Relaxed point defects in Ti4Nb3Al9 (P4/mmm)

Each is one defect in a periodic cell, named by the atoms that it adds and removes. Nearby atoms may have rearranged, and its site needn't be the most stable one. Unless it was free, the lattice is the bulk crystal's, which may come from another functional.

One interstitial He atom (Al9HeNb3Ti4), relaxed in r2SCAN with the lattice free:
17
Lattice="5.731 0 0 5.731 5.731 0 11.4621 0 8.1227" pbc="T T T"
Ti 5.689 0.007 0.021
Ti 8.555 2.873 0.012
Al 4.249 1.448 1.974
Al 7.13 1.448 1.974
Al 7.13 4.298 1.974
Al 9.98 4.298 1.974
Nb 5.689 0.007 3.911
Al 8.555 2.873 3.891
Ti 8.555 0.007 4.09
Ti 11.42 2.873 4.09
Al 10.1 1.328 6.017
Al 12.741 1.328 6.017
Al 15.831 4.418 6.017
Al 18.472 4.418 6.017
He 14.286 2.873 6.356
Nb 14.286 0.007 7.999
Nb 17.151 2.873 7.999
